Relaxed structures from a DFT study of gaseous GaMe(OMe); name: methoxo(methyl)gallium

They can include metastable forms and fragments. An ion may have rearranged or come apart. Learned potentials proposed many of the starting structures.

The neutral form of GaMe(OMe) (2 C, 1 Ga, 6 H and 1 O atoms, doublet), relaxed in ωB97X-D3(BJ):
10
pbc="F F F"
Ga -0.314 -0.732 -0.626
C 1.503 -1.213 -1.294
H 2.218 -0.529 -0.832
H 1.742 -2.243 -1.022
H 1.544 -1.119 -2.381
C -1.38 1.182 1.25
O -0.284 0.6 0.582
H -2.339 0.727 0.971
H -1.257 1.075 2.334
H -1.433 2.252 1.018

The cation of GaMe(OMe) (2 C, 1 Ga, 6 H and 1 O atoms, charge +1, singlet), relaxed in ωB97X-D3(BJ):
10
pbc="F F F"
Ga 0.211 -0.541 -0.156
C 1.534 -1.779 -0.739
H 2.336 -1.805 -0.001
H 1.067 -2.761 -0.828
H 1.916 -1.451 -1.707
C -1.42 1.746 0.702
O -1.1 0.375 0.372
H -0.768 2.101 1.499
H -1.322 2.373 -0.184
H -2.454 1.743 1.042

The anion of GaMe(OMe) (2 C, 1 Ga, 6 H and 1 O atoms, charge -1, singlet), relaxed in ωB97X-D3(BJ):
10
pbc="F F F"
Ga -0.455 -0.587 -1.073
C 1.587 -0.964 -1.185
H 2.137 -0.013 -1.204
H 1.91 -1.511 -0.289
H 1.866 -1.548 -2.072
C -1.433 0.934 1.173
O -0.309 0.392 0.569
H -2.364 0.732 0.611
H -1.583 0.533 2.193
H -1.354 2.032 1.276
